Relaxed point defects in Al14Si3N18 (P3m1)

Each is one defect in a periodic cell, named by the atoms that it adds and removes. Nearby atoms may have rearranged, and its site needn't be the most stable one. Unless it was free, the lattice is the bulk crystal's, which may come from another functional.

One N vacancy (Al42N53Si9, charge +3), loosely relaxed in r2SCAN:
104
Lattice="9.212 0 -4.9829 -4.606 7.9778 -4.9829 4.606 7.9778 4.9829" pbc="T T T"
N 6.067 10.529 -8.113
N 6.127 5.431 -8.033
N 1.635 7.936 -8.023
N 4.597 7.998 -7.805
Si 6.116 7.126 -7.376
Si 4.601 9.754 -7.443
Si 3.101 7.148 -7.319
N 4.62 10.096 -5.782
N 2.94 7.027 -5.666
N 6.278 7.063 -5.694
N 7.681 9.731 -5.551
N 4.604 4.441 -5.523
N 7.617 4.426 -5.539
N -0.003 7.097 -5.506
N 1.547 9.757 -5.548
Al 7.686 2.628 -5
Al 4.61 2.662 -4.954
Al 3.079 5.37 -4.962
Al 6.109 5.4 -4.976
Al 9.128 5.352 -5.016
Al -1.593 7.937 -4.98
Al 7.703 7.913 -4.987
Al 1.576 7.976 -4.972
Al -0.004 10.626 -4.974
Al 3.091 10.626 -4.965
Al 0.038 5.305 -4.932
Al 9.201 10.648 -4.941
Al 6.053 10.025 -4.812
Al 8.172 13.681 -4.809
Al 10.766 4.416 -3.224
N 7.753 2.61 -3.08
N 4.611 2.651 -3.058
N 9.197 5.328 -3.074
N 6.133 5.433 -3.062
N -1.633 7.934 -3.058
N 1.628 7.949 -3.066
N 7.588 7.945 -3.062
N 10.831 7.931 -3.083
N -0.012 10.641 -3.059
N 4.625 13.29 -3.074
N 1.53 13.391 -3.052
N 1.448 2.598 -3.023
N 0.016 5.302 -3.014
N 3.073 5.414 -3.033
N 6.059 10.547 -3.039
N 3.16 10.572 -3.046
N 9.206 10.644 -3.041
N 7.724 13.429 -3.033
N 4.618 7.998 -2.868
Al 3.056 1.746 -2.464
Al 4.616 4.454 -2.477
Al 0.012 7.083 -2.458
Al -1.559 9.735 -2.461
Al 10.768 9.727 -2.452
Al -0.001 12.432 -2.455
Al 6.167 1.769 -2.446
Al -1.527 4.424 -2.434
Al 1.531 4.429 -2.375
Al 7.684 4.438 -2.443
Si 3.102 7.125 -2.432
Si 6.109 7.111 -2.407
Al 9.221 7.08 -2.434
Al 1.549 9.74 -2.448
Al 7.676 9.731 -2.404
Al 3.086 12.395 -2.412
Al 6.153 12.41 -2.441
Al 9.236 12.426 -2.4
Al 4.612 15.068 -2.398
Si 4.584 9.7 -2.345
N 11.969 6.892 -0.796
N 2.944 7.044 -0.764
N -0.043 1.913 -0.744
N 6.267 7.012 -0.734
N 4.611 9.898 -0.692
N 1.625 14.969 -0.699
N 3.086 1.736 -0.59
N 4.61 4.413 -0.599
N 0.033 7.114 -0.574
N 10.734 9.733 -0.572
N 1.52 9.769 -0.567
N 0.035 12.422 -0.563
N 6.179 12.4 -0.562
N 7.613 4.434 -0.549
N 9.161 7.162 -0.545
N 7.665 9.773 -0.54
N 3.103 12.381 -0.536
N 1.556 4.406 -0.372
Al 1.493 2.499 -0.069
Al 3.167 5.425 -0.074
Al 6.073 5.382 0
Al 1.6 7.98 -0.023
Al 7.556 8.011 0.018
Al 10.757 7.966 0.022
Al 3.107 10.584 0.012
Al 6.096 10.622 0.024
Al 1.625 13.312 0.009
Al 8.903 5.505 0.117
N 3.122 5.428 1.854
N 7.565 7.914 1.941
N 3.142 10.567 1.924
N 4.578 7.952 2.165
Si 3.067 7.09 2.527
Si 6.087 7.097 2.599
Si 4.582 9.697 2.57

One N vacancy (Al42N53Si9, charge +1), loosely relaxed in r2SCAN:
104
Lattice="9.212 0 -4.9829 -4.606 7.9778 -4.9829 4.606 7.9778 4.9829" pbc="T T T"
N 6.122 5.426 -8.039
N 1.631 7.939 -8.044
N 6.068 10.573 -8.048
N 4.603 7.992 -7.815
Si 3.101 7.122 -7.382
Si 6.107 7.115 -7.38
Si 4.607 9.726 -7.4
N 2.927 7.006 -5.72
N 6.282 7.015 -5.714
N 4.627 10 -5.736
N 1.544 9.747 -5.553
N 7.684 9.762 -5.558
N 4.604 4.432 -5.549
N 7.652 4.423 -5.513
N 0 7.112 -5.522
Al 7.714 2.624 -4.985
Al 4.608 2.66 -4.964
Al 9.211 5.319 -4.958
Al 3.085 5.372 -4.977
Al 6.124 5.376 -4.982
Al -1.588 7.958 -4.984
Al 1.587 7.958 -4.982
Al 7.624 7.96 -4.98
Al 0.004 10.631 -4.971
Al 3.104 10.605 -4.977
Al 6.124 10.563 -4.962
Al 9.229 10.626 -4.961
Al 7.732 13.348 -4.96
Al -0.002 5.318 -4.941
N 1.448 2.588 -3.054
N 7.759 2.598 -3.062
N 4.606 2.657 -3.057
N 3.085 5.421 -3.056
N 6.127 5.425 -3.058
N -1.633 7.935 -3.057
N 1.632 7.933 -3.058
N 7.578 7.941 -3.058
N 10.841 7.935 -3.06
N 0.005 10.631 -3.061
N 3.155 10.573 -3.062
N 6.067 10.587 -3.065
N 9.216 10.635 -3.058
N 4.615 13.291 -3.054
N 1.521 13.399 -3.056
N 7.684 13.394 -3.062
N -0.004 5.317 -3.037
N 9.212 5.318 -3.024
N 4.605 7.982 -2.848
Al 6.166 1.76 -2.451
Al 10.745 4.431 -2.5
Al 4.606 4.461 -2.452
Al -1.551 9.729 -2.463
Al 1.565 9.729 -2.452
Al 10.778 9.734 -2.451
Al 0.007 12.428 -2.461
Al 3.044 1.756 -2.45
Al -1.528 4.437 -2.42
Al 1.523 4.435 -2.428
Al 7.675 4.435 -2.428
Al 0.001 7.077 -2.422
Si 3.106 7.109 -2.401
Si 6.102 7.114 -2.401
Al 9.209 7.089 -2.428
Si 4.601 9.709 -2.404
Al 7.66 9.735 -2.444
Al 3.077 12.41 -2.424
Al 6.134 12.417 -2.407
Al 9.217 12.435 -2.443
Al 4.605 15.063 -2.424
N 12.074 6.948 -0.752
N -0.005 1.929 -0.728
N 2.93 7.006 -0.734
N 6.28 7.011 -0.735
N 4.613 9.926 -0.743
N 1.672 14.984 -0.728
N 3.074 1.767 -0.568
N 4.609 4.427 -0.568
N 1.544 9.748 -0.57
N 10.749 9.745 -0.569
N 7.677 9.752 -0.566
N -0.006 12.397 -0.573
N 1.555 4.417 -0.535
N 7.648 4.422 -0.537
N -0.001 7.12 -0.529
N 9.204 7.121 -0.537
N 3.047 12.397 -0.539
N 6.162 12.399 -0.53
Al 1.499 2.617 -0.018
Al 3.085 5.365 -0.017
Al 6.116 5.38 0.002
Al 9.151 5.353 0.041
Al 1.592 7.961 -0.003
Al 7.607 7.969 0.006
Al 10.787 7.966 0.006
Al 3.116 10.598 0
Al 6.103 10.601 0.007
Al 1.526 13.349 0.004
N 3.088 5.411 1.921
N 7.574 7.933 1.928
N 3.154 10.573 1.925
N 4.592 7.967 2.157
Si 3.093 7.102 2.566
Si 6.101 7.108 2.589
Si 4.6 9.707 2.586

One N vacancy (Al42N53Si9, charge -1), loosely relaxed in r2SCAN:
104
Lattice="9.212 0 -4.9829 -4.606 7.9778 -4.9829 4.606 7.9778 4.9829" pbc="T T T"
N 6.031 10.488 -8.179
N 6.132 5.439 -8.018
N 1.626 7.932 -8.034
N 4.599 7.986 -7.799
Si 3.106 7.107 -7.376
Si 6.108 7.128 -7.359
Si 4.621 9.733 -7.434
N 4.676 10.086 -5.781
N 2.928 7.02 -5.705
N 6.279 7.013 -5.693
N 1.567 9.765 -5.557
N 4.618 4.423 -5.546
N 7.67 4.418 -5.524
N -0.007 7.147 -5.486
N 7.681 9.756 -5.5
Al 7.718 2.619 -4.993
Al -0.006 5.324 -4.98
Al 3.079 5.364 -5.01
Al 6.144 5.366 -4.981
Al -1.599 7.986 -4.955
Al 1.589 7.977 -4.98
Al 7.619 7.969 -4.959
Al 0.009 10.64 -4.977
Al 3.144 10.626 -4.978
Al 6.161 10.813 -5.029
Al 7.518 13.193 -5.021
Al 9.24 5.303 -4.941
Al 9.221 10.633 -4.947
Al 4.63 13.281 -4.797
N 1.445 2.597 -3.084
N 4.612 2.649 -3.076
N 7.753 2.602 -3.074
N 0 5.329 -3.063
N 3.096 5.422 -3.082
N 6.159 5.413 -3.057
N 1.628 7.945 -3.069
N 10.835 7.94 -3.074
N 0.001 10.636 -3.071
N 3.154 10.575 -3.055
N 9.285 5.271 -3.017
N 7.602 7.909 -3.035
N -1.637 7.967 -3.028
N 6.065 10.546 -3.049
N 9.223 10.634 -3.038
N 1.475 13.391 -3.028
N 7.708 13.414 -3.039
N 4.617 7.972 -2.855
N 4.516 13.337 -2.905
Al 3.041 1.76 -2.478
Al 6.177 1.759 -2.458
Al 10.892 4.342 -2.483
Al 1.526 4.445 -2.463
Al 4.626 4.455 -2.48
Al 1.554 9.74 -2.458
Al 7.653 9.721 -2.458
Al 10.776 9.724 -2.45
Al 6.108 12.424 -2.516
Al 9.212 12.448 -2.451
Al -1.519 4.446 -2.435
Al 7.735 4.434 -2.393
Al 9.241 7.034 -2.398
Al -0.01 7.088 -2.425
Si 3.106 7.119 -2.435
Si 6.116 7.101 -2.394
Si 4.615 9.709 -2.408
Al -1.591 9.808 -2.41
Al -0.092 12.431 -2.409
Al 3.019 12.417 -2.376
Al 4.575 15.092 -2.381
N -0.015 1.934 -0.768
N 12.034 6.865 -0.797
N 2.914 7.02 -0.778
N 6.263 7.007 -0.724
N 4.595 9.916 -0.738
N 1.677 14.997 -0.718
N 3.088 1.774 -0.606
N 1.57 4.413 -0.585
N 4.626 4.424 -0.607
N 1.532 9.746 -0.575
N 7.679 9.737 -0.57
N 10.759 9.717 -0.568
N 6.16 12.401 -0.575
N 7.675 4.449 -0.499
N -0.007 7.106 -0.531
N 9.201 7.083 -0.506
N -0.019 12.405 -0.515
N 3.015 12.396 -0.496
Al 1.498 2.606 -0.07
Al 3.104 5.379 -0.074
Al 6.12 5.373 0.024
Al 7.614 7.948 0.004
Al 10.798 7.918 0.006
Al 1.581 7.957 -0.014
Al 3.099 10.596 -0.002
Al 6.1 10.609 -0.032
Al 9.22 10.62 0.002
Al 1.486 13.366 0.03
N 3.133 5.485 1.786
N 7.555 7.94 1.925
N 3.144 10.575 1.916
N 4.591 7.978 2.151
Si 3.09 7.084 2.528
Si 6.088 7.106 2.598
Si 4.594 9.709 2.555

One N vacancy (Al42N53Si9, charge -3), loosely relaxed in r2SCAN:
104
Lattice="9.212 0 -4.9829 -4.606 7.9778 -4.9829 4.606 7.9778 4.9829" pbc="T T T"
N 6.028 10.535 -8.147
N 6.155 5.447 -8.025
N 1.642 7.942 -8.019
N 4.617 8.027 -7.762
Si 6.117 7.138 -7.363
Si 4.65 9.769 -7.38
Si 3.135 7.133 -7.341
N 6.284 6.982 -5.699
N 2.949 7.054 -5.663
N 4.733 10.126 -5.73
N 1.574 9.774 -5.55
N 4.626 4.411 -5.543
N 7.662 4.397 -5.543
N 0.005 7.152 -5.51
N 7.716 9.645 -5.517
Al 7.728 2.607 -4.979
Al 6.144 5.346 -4.98
Al 9.227 5.292 -4.962
Al 3.075 5.361 -5.044
Al 7.629 7.922 -4.957
Al -1.58 7.996 -4.962
Al 1.589 7.992 -4.972
Al 3.17 10.642 -4.965
Al 0.014 10.653 -4.969
Al 6.297 10.878 -4.974
Al 7.527 13.043 -4.985
Al 4.68 13.257 -4.969
Al 9.142 10.675 -4.934
N 1.441 2.599 -3.097
N 4.611 2.649 -3.072
N 7.761 2.602 -3.055
N 0.003 5.331 -3.083
N 9.212 5.303 -3.091
N 3.077 5.412 -3.097
N 6.133 5.409 -3.057
N 10.837 7.933 -3.055
N 1.615 7.951 -3.06
N -0.001 10.641 -3.075
N 7.587 7.896 -3.034
N -1.635 7.976 -3.042
N 6.027 10.463 -2.992
N 3.144 10.564 -3.035
N 9.225 10.626 -3.011
N 4.537 13.33 -2.988
N 1.468 13.4 -3.032
N 7.771 13.485 -2.984
N 4.585 7.947 -2.841
Al 6.162 12.399 -2.678
Al 3.036 1.761 -2.479
Al 6.181 1.763 -2.45
Al 1.519 4.439 -2.47
Al 4.605 4.458 -2.475
Al 7.639 9.713 -2.456
Al 9.22 12.457 -2.46
Al -1.517 4.446 -2.446
Al 7.723 4.441 -2.389
Al 9.228 7.03 -2.394
Al -0.017 7.093 -2.431
Si 3.084 7.101 -2.43
Si 6.1 7.098 -2.396
Si 4.597 9.68 -2.373
Al 10.773 9.717 -2.439
Al -1.6 9.84 -2.383
Al 1.536 9.751 -2.431
Al -0.116 12.43 -2.382
Al 3.047 12.429 -2.41
Al 4.591 15.066 -2.42
Al 10.782 4.412 -2.28
N -0.001 1.937 -0.765
N 12.057 6.812 -0.751
N 2.89 7.005 -0.773
N 6.246 7.015 -0.724
N 4.565 9.882 -0.697
N 1.699 15.014 -0.72
N 3.089 1.786 -0.604
N 1.558 4.407 -0.6
N 4.591 4.435 -0.603
N 7.671 9.745 -0.561
N 10.775 9.703 -0.553
N 6.169 12.401 -0.631
N 7.6 4.444 -0.509
N 0.001 7.08 -0.549
N 9.177 7.152 -0.514
N 1.504 9.753 -0.549
N 0.102 12.426 -0.533
N 3.06 12.404 -0.518
Al 6.087 10.622 -0.067
Al 1.5 2.621 -0.036
Al 3.068 5.373 -0.036
Al 6.094 5.38 0.028
Al 10.81 7.883 0.015
Al 1.567 7.96 -0.003
Al 7.6 7.958 0.004
Al 3.076 10.606 0.001
Al 9.222 10.606 -0.002
Al 4.633 13.301 -0.033
Al 1.541 13.378 0.02
N 3.099 5.479 1.818
N 7.552 7.943 1.926
N 3.14 10.576 1.922
N 4.584 7.975 2.172
Si 3.083 7.06 2.576
Si 6.087 7.103 2.599
Si 4.595 9.71 2.555

One N vacancy (Al42N53Si9, charge -2, atomic moments summing to 0.4 μB), relaxed in r2SCAN:
104
Lattice="9.212 0 -4.9829 -4.606 7.9778 -4.9829 4.606 7.9778 4.9829" pbc="T T T"
N 6.036 10.514 -8.164
N 6.142 5.443 -8.024
N 1.634 7.936 -8.028
N 4.606 8.008 -7.779
Si 3.12 7.115 -7.359
Si 6.111 7.133 -7.363
Si 4.641 9.753 -7.405
N 4.712 10.119 -5.757
N 2.941 7.037 -5.684
N 6.283 6.998 -5.699
N 1.573 9.769 -5.556
N 4.623 4.417 -5.545
N 7.666 4.408 -5.533
N -0.001 7.151 -5.498
N 7.7 9.701 -5.519
Al 7.723 2.613 -4.988
Al 3.076 5.361 -5.029
Al 6.144 5.357 -4.981
Al -1.59 7.989 -4.961
Al 1.59 7.983 -4.977
Al 7.623 7.95 -4.963
Al 0.014 10.646 -4.976
Al 3.159 10.635 -4.973
Al 6.236 10.869 -5.003
Al 7.509 13.101 -5.005
Al 9.233 5.298 -4.948
Al 9.185 10.651 -4.946
Al 4.651 13.269 -4.874
N 1.442 2.6 -3.092
N 4.612 2.649 -3.075
N 7.76 2.599 -3.066
N 0.001 5.33 -3.075
N 3.086 5.416 -3.091
N 6.146 5.412 -3.058
N 1.622 7.949 -3.065
N 10.836 7.935 -3.066
N -0.001 10.64 -3.075
N 9.253 5.284 -3.047
N 7.593 7.903 -3.038
N -1.635 7.967 -3.038
N 6.047 10.506 -3.019
N 3.15 10.571 -3.046
N 9.22 10.632 -3.03
N 1.473 13.398 -3.034
N 7.74 13.447 -3.012
N 4.6 7.963 -2.852
N 4.518 13.34 -2.943
Al 6.127 12.417 -2.599
Al 3.037 1.762 -2.48
Al 6.18 1.76 -2.457
Al 1.521 4.443 -2.467
Al 4.616 4.456 -2.479
Al 7.644 9.717 -2.457
Al 9.216 12.453 -2.455
Al -1.519 4.447 -2.442
Al 7.727 4.435 -2.393
Al 10.843 4.374 -2.385
Al 9.232 7.035 -2.398
Al -0.011 7.09 -2.428
Si 3.096 7.11 -2.434
Si 6.105 7.101 -2.398
Al 1.547 9.747 -2.447
Si 4.61 9.698 -2.392
Al 10.772 9.721 -2.448
Al -1.592 9.813 -2.404
Al -0.094 12.434 -2.402
Al 3.031 12.424 -2.393
Al 4.581 15.083 -2.399
N -0.008 1.935 -0.768
N 12.036 6.825 -0.776
N 2.903 7.011 -0.777
N 6.254 7.012 -0.727
N 4.581 9.897 -0.717
N 1.687 15.005 -0.72
N 3.089 1.779 -0.606
N 1.562 4.411 -0.592
N 4.61 4.429 -0.607
N 1.521 9.749 -0.564
N 7.677 9.741 -0.565
N 10.767 9.708 -0.564
N 6.162 12.402 -0.608
N 7.636 4.448 -0.508
N -0.003 7.092 -0.539
N 9.185 7.117 -0.513
N 0.042 12.414 -0.534
N 3.035 12.4 -0.507
Al 1.5 2.614 -0.055
Al 3.086 5.374 -0.058
Al 6.095 10.617 -0.052
Al 6.108 5.378 0.022
Al 10.803 7.897 0.009
Al 1.576 7.958 -0.011
Al 7.606 7.953 0.003
Al 3.09 10.601 -0.001
Al 9.222 10.613 0
Al 4.615 13.302 -0.018
Al 1.509 13.37 0.022
N 3.115 5.476 1.8
N 7.551 7.944 1.925
N 3.14 10.576 1.919
N 4.584 7.976 2.162
Si 3.085 7.067 2.553
Si 6.086 7.105 2.597
Si 4.594 9.71 2.553

One N vacancy (Al42N53Si9, charge +2, atomic moments summing to 0.4 μB), loosely relaxed in r2SCAN:
104
Lattice="9.212 0 -4.9829 -4.606 7.9778 -4.9829 4.606 7.9778 4.9829" pbc="T T T"
N 6.07 10.538 -8.099
N 6.119 5.428 -8.037
N 1.634 7.933 -8.032
N 4.601 7.999 -7.803
Si 3.105 7.133 -7.352
Si 6.109 7.119 -7.378
Si 4.608 9.736 -7.42
N 4.639 10.044 -5.753
N 2.938 7.012 -5.692
N 6.281 7.023 -5.71
N 1.556 9.751 -5.553
N 7.683 9.768 -5.56
N 4.599 4.431 -5.531
N 7.626 4.415 -5.533
N 0.004 7.105 -5.506
Al 7.698 2.622 -4.99
Al 4.609 2.655 -4.959
Al 3.078 5.369 -4.962
Al 6.112 5.383 -4.98
Al 9.136 5.359 -5.009
Al -1.583 7.947 -4.984
Al 1.588 7.965 -4.977
Al 7.628 7.96 -4.977
Al 0.009 10.627 -4.979
Al 3.105 10.615 -4.969
Al 9.226 10.633 -4.952
Al 0.01 5.312 -4.924
Al 6.12 10.447 -4.897
Al 7.842 13.42 -4.892
N 7.763 2.605 -3.067
N 4.615 2.651 -3.059
Al 10.755 4.426 -3.121
N 9.186 5.334 -3.073
N 6.132 5.429 -3.061
N -1.634 7.937 -3.06
N 1.629 7.943 -3.063
N 7.581 7.944 -3.055
N 10.838 7.929 -3.068
N -0.001 10.637 -3.068
N 3.16 10.576 -3.053
N 1.525 13.392 -3.052
N 1.449 2.593 -3.028
N 0.006 5.311 -3.004
N 3.077 5.414 -3.031
N 6.067 10.576 -3.034
N 9.212 10.638 -3.049
N 4.614 13.291 -3.04
N 7.696 13.402 -3.03
N 4.607 7.986 -2.854
Al 3.057 1.747 -2.465
Al 6.173 1.76 -2.45
Al 4.618 4.454 -2.469
Al -1.551 9.733 -2.466
Al 1.56 9.737 -2.453
Al 10.773 9.728 -2.451
Al 0.005 12.428 -2.461
Al -1.538 4.43 -2.433
Al 1.527 4.431 -2.386
Al 7.681 4.438 -2.432
Al 0.001 7.091 -2.438
Si 3.102 7.122 -2.418
Si 6.102 7.114 -2.402
Al 9.211 7.084 -2.427
Si 4.595 9.703 -2.378
Al 7.666 9.73 -2.42
Al 3.078 12.408 -2.406
Al 6.135 12.416 -2.399
Al 9.226 12.431 -2.418
Al 4.606 15.063 -2.406
N 12.039 6.919 -0.769
N 2.922 7.03 -0.753
N -0.032 1.916 -0.743
N 6.269 7.011 -0.734
N 4.611 9.917 -0.719
N 1.662 14.988 -0.723
N 3.089 1.752 -0.588
N 4.626 4.419 -0.589
N -0.004 7.141 -0.552
N 10.743 9.733 -0.57
N 1.534 9.758 -0.573
N -0.002 12.403 -0.573
N 7.648 4.428 -0.541
N 9.191 7.125 -0.538
N 7.673 9.753 -0.548
N 3.057 12.398 -0.521
N 6.164 12.398 -0.523
N 1.556 4.413 -0.402
Al 1.496 2.526 -0.062
Al 3.158 5.41 -0.062
Al 6.117 5.38 0.003
Al 1.586 7.974 -0.01
Al 7.591 7.972 0.01
Al 10.776 7.961 0.016
Al 3.109 10.595 0.004
Al 6.101 10.606 0.021
Al 1.544 13.351 0.009
Al 9.09 5.391 0.081
N 3.119 5.427 1.869
N 7.574 7.924 1.93
N 3.146 10.568 1.921
N 4.586 7.959 2.156
Si 3.085 7.096 2.546
Si 6.101 7.103 2.59
Si 4.587 9.699 2.572
